Relaxed structures from a DFT study of MoBr4 adsorbed on Mo(321)

They can include metastable forms and reference structures, such as a clean host or a free molecule. Learned potentials proposed many of the starting structures, and made any amorphous part.

A slab (Br4Mo67), relaxed in rev-vdW-DF2 with the first 30 atoms held:
71
Lattice="9.9571 0 0 -1.9914 11.1768 0 0 0 25" pbc="T T F"
Mo 0 0 6
Mo 7.966 1.863 6
Mo 5.974 3.726 6
Mo 3.983 5.588 6
Mo 1.991 7.451 6
Mo 0 9.314 6
Mo 2.987 0.532 6.841
Mo 0.996 2.395 6.841
Mo 8.961 4.258 6.841
Mo 6.97 6.121 6.841
Mo 4.978 7.983 6.841
Mo 2.987 9.846 6.841
Mo 5.974 1.065 7.683
Mo 3.983 2.927 7.683
Mo 1.991 4.79 7.683
Mo 0 6.653 7.683
Mo 7.966 8.516 7.683
Mo 5.974 10.379 7.683
Mo 8.961 1.597 8.525
Mo 6.97 3.46 8.525
Mo 4.978 5.322 8.525
Mo 2.987 7.185 8.525
Mo 0.996 9.048 8.525
Mo -0.996 10.911 8.525
Mo 3.983 0.266 9.366
Mo 1.991 2.129 9.366
Mo 0 3.992 9.366
Mo 7.966 5.854 9.366
Mo 5.974 7.717 9.366
Mo 3.983 9.58 9.366
Mo 6.992 0.789 10.206
Mo 4.997 2.653 10.217
Mo 3.002 4.514 10.222
Mo 1.005 6.38 10.223
Mo -0.974 8.252 10.215
Mo 6.997 10.107 10.217
Mo 5.991 5.058 11.048
Mo 4.002 6.909 11.025
Mo 0.042 1.314 11.076
Mo 8.005 3.167 11.066
Mo 2.025 8.765 11.067
Mo 0.052 10.623 11.078
Mo 3.022 1.835 11.912
Mo 1.009 3.707 11.888
Mo -0.955 5.585 11.887
Mo 7.014 7.43 11.914
Mo 5.013 9.291 11.896
Mo 3.033 11.139 11.905
Mo 5.983 2.362 12.728
Mo 3.976 4.238 12.735
Mo 1.997 6.108 12.724
Mo 8.011 0.503 12.763
Mo 0.029 7.969 12.781
Mo 8 9.822 12.795
Mo 1.007 1.101 13.496
Mo 8.966 2.894 13.521
Mo 6.954 4.79 13.528
Mo 4.906 6.653 13.503
Mo 2.983 8.575 13.538
Mo 1.005 10.402 13.507
Mo -0.03 5.292 14.21
Mo 4.029 10.897 14.248
Mo 4.044 1.57 14.253
Mo 2.011 3.445 14.276
Mo 7.977 7.177 14.259
Mo 5.995 9.105 14.284
Mo 5.644 5.466 15.509
Br 3.392 7.022 15.764
Br 7.955 3.878 15.928
Br 3.959 3.429 16.238
Br 6.839 7.648 16.613

A slab (Br4Mo67), relaxed in rev-vdW-DF2 with the first 30 atoms held:
71
Lattice="9.9571 0 0 -1.9914 11.1768 0 0 0 25" pbc="T T F"
Mo 0 0 6
Mo 7.966 1.863 6
Mo 5.974 3.726 6
Mo 3.983 5.588 6
Mo 1.991 7.451 6
Mo 0 9.314 6
Mo 2.987 0.532 6.841
Mo 0.996 2.395 6.841
Mo 8.961 4.258 6.841
Mo 6.97 6.121 6.841
Mo 4.978 7.983 6.841
Mo 2.987 9.846 6.841
Mo 5.974 1.065 7.683
Mo 3.983 2.927 7.683
Mo 1.991 4.79 7.683
Mo 0 6.653 7.683
Mo 7.966 8.516 7.683
Mo 5.974 10.379 7.683
Mo 8.961 1.597 8.525
Mo 6.97 3.46 8.525
Mo 4.978 5.322 8.525
Mo 2.987 7.185 8.525
Mo 0.996 9.048 8.525
Mo -0.996 10.911 8.525
Mo 3.983 0.266 9.366
Mo 1.991 2.129 9.366
Mo 0 3.992 9.366
Mo 7.966 5.854 9.366
Mo 5.974 7.717 9.366
Mo 3.983 9.58 9.366
Mo 6.992 0.789 10.206
Mo 4.997 2.653 10.217
Mo 3.002 4.514 10.221
Mo 1.005 6.38 10.223
Mo -0.974 8.252 10.214
Mo 6.997 10.107 10.217
Mo 5.991 5.058 11.048
Mo 4.002 6.909 11.025
Mo 0.042 1.314 11.075
Mo 8.004 3.167 11.067
Mo 2.025 8.765 11.067
Mo 0.052 10.623 11.078
Mo 3.022 1.835 11.912
Mo 1.009 3.706 11.888
Mo -0.955 5.584 11.888
Mo 7.014 7.43 11.914
Mo 5.013 9.291 11.897
Mo 3.033 11.139 11.905
Mo 5.983 2.362 12.729
Mo 3.976 4.238 12.735
Mo 1.998 6.107 12.724
Mo 8.012 0.503 12.763
Mo 0.029 7.969 12.78
Mo 8 9.822 12.795
Mo 1.007 1.101 13.496
Mo 8.966 2.894 13.521
Mo 6.953 4.791 13.532
Mo 4.906 6.652 13.504
Mo 2.983 8.576 13.538
Mo 1.006 10.402 13.507
Mo -0.029 5.293 14.209
Mo 4.027 10.897 14.248
Mo 4.045 1.569 14.254
Mo 2.01 3.444 14.275
Mo 7.98 7.178 14.258
Mo 5.996 9.104 14.283
Mo 5.636 5.458 15.51
Br 3.386 7.015 15.761
Br 7.953 3.873 15.929
Br 3.955 3.427 16.24
Br 6.835 7.636 16.613

A slab (Br4Mo67), relaxed in rev-vdW-DF2 with the first 30 atoms held:
71
Lattice="9.9571 0 0 -1.9914 11.1768 0 0 0 25" pbc="T T F"
Mo 0 0 6
Mo 7.966 1.863 6
Mo 5.974 3.726 6
Mo 3.983 5.588 6
Mo 1.991 7.451 6
Mo 0 9.314 6
Mo 2.987 0.532 6.841
Mo 0.996 2.395 6.841
Mo 8.961 4.258 6.841
Mo 6.97 6.121 6.841
Mo 4.978 7.983 6.841
Mo 2.987 9.846 6.841
Mo 5.974 1.065 7.683
Mo 3.983 2.927 7.683
Mo 1.991 4.79 7.683
Mo 0 6.653 7.683
Mo 7.966 8.516 7.683
Mo 5.974 10.379 7.683
Mo 8.961 1.597 8.525
Mo 6.97 3.46 8.525
Mo 4.978 5.322 8.525
Mo 2.987 7.185 8.525
Mo 0.996 9.048 8.525
Mo -0.996 10.911 8.525
Mo 3.983 0.266 9.366
Mo 1.991 2.129 9.366
Mo 0 3.992 9.366
Mo 7.966 5.854 9.366
Mo 5.974 7.717 9.366
Mo 3.983 9.58 9.366
Mo 6.995 0.8 10.224
Mo 5.005 2.652 10.214
Mo 3.007 4.509 10.215
Mo 0.996 6.382 10.217
Mo -0.983 8.253 10.224
Mo 6.991 10.112 10.23
Mo 3.991 6.915 10.973
Mo 2.015 8.761 11.049
Mo 0.046 1.301 11.085
Mo 8.004 3.186 11.088
Mo 6.024 5.03 11.069
Mo 0.04 10.623 11.082
Mo 3.032 1.838 11.905
Mo 1.023 3.699 11.913
Mo -0.976 5.584 11.885
Mo 7.035 7.452 11.888
Mo 4.995 9.304 11.886
Mo 3.025 11.141 11.906
Mo 3.984 4.234 12.723
Mo 1.982 6.113 12.701
Mo 7.992 0.495 12.798
Mo 6.012 2.352 12.769
Mo 0.017 7.968 12.777
Mo 7.968 9.813 12.825
Mo 4.952 6.663 13.4
Mo 0.983 1.081 13.506
Mo 8.984 2.977 13.485
Mo 2.967 8.497 13.505
Mo 0.979 10.436 13.478
Mo 6.952 4.757 13.604
Mo 3.992 1.587 14.248
Mo 2.04 3.425 14.249
Mo 0.015 5.365 14.296
Mo 7.997 7.078 14.257
Mo 5.943 9.046 14.313
Mo 3.98 10.864 14.268
Mo 4.532 6.454 15.642
Br 5.719 4.13 15.968
Br 2.116 5.242 16.215
Br 3.358 8.807 16.173
Br 6.739 7.655 16.546
